Relaxed crystal structures

Gd3Ru2Ge3 (Cmcm), relaxed in r2SCAN:
{"group": "Cmcm", "cell": {"a": 4.267, "b": 10.94, "c": 14.074}, "sites": [["Gd", "4c", 0, 0.143, 0.25], ["Gd", "8f", 0, 0.4204, 0.1134], ["Ru", "8f", 0, 0.285, 0.5808], ["Ge", "4c", 0, 0.8302, 0.25], ["Ge", "8f", 0, 0.1194, 0.041]]}

Sc3Ru2Si3 (Cmcm), relaxed in PBE:
{"group": "Cmcm", "cell": {"a": 4.059, "b": 10.195, "c": 13.111}, "sites": [["Sc", "4c", 0, 0.1471, 0.25], ["Sc", "8f", 0, 0.4251, 0.1153], ["Ru", "8f", 0, 0.2866, 0.5829], ["Si", "4c", 0, 0.8355, 0.25], ["Si", "8f", 0, 0.111, 0.0402]]}

Sc3Ru2Si3 (P63/mcm), relaxed in r2SCAN:
{"group": "P6_3/mcm", "cell": {"a": 7.533, "c": 5.219}, "sites": [["Sc", "6g", 0.2442, 0, 0.25], ["Ru", "4d", "1/3", "2/3", 0], ["Si", "6g", 0.5948, 0, 0.25]]}

Sc3Ru2C3 (Cmcm), relaxed in r2SCAN:
{"group": "Cmcm", "cell": {"a": 3.342, "b": 10.176, "c": 12.042}, "sites": [["Sc", "4c", 0, 0.1843, 0.25], ["Sc", "8f", 0, 0.4522, 0.1188], ["Ru", "8f", 0, 0.2727, 0.5818], ["C", "4c", 0, 0.854, 0.25], ["C", "8f", 0, 0.1209, 0.0575]]}
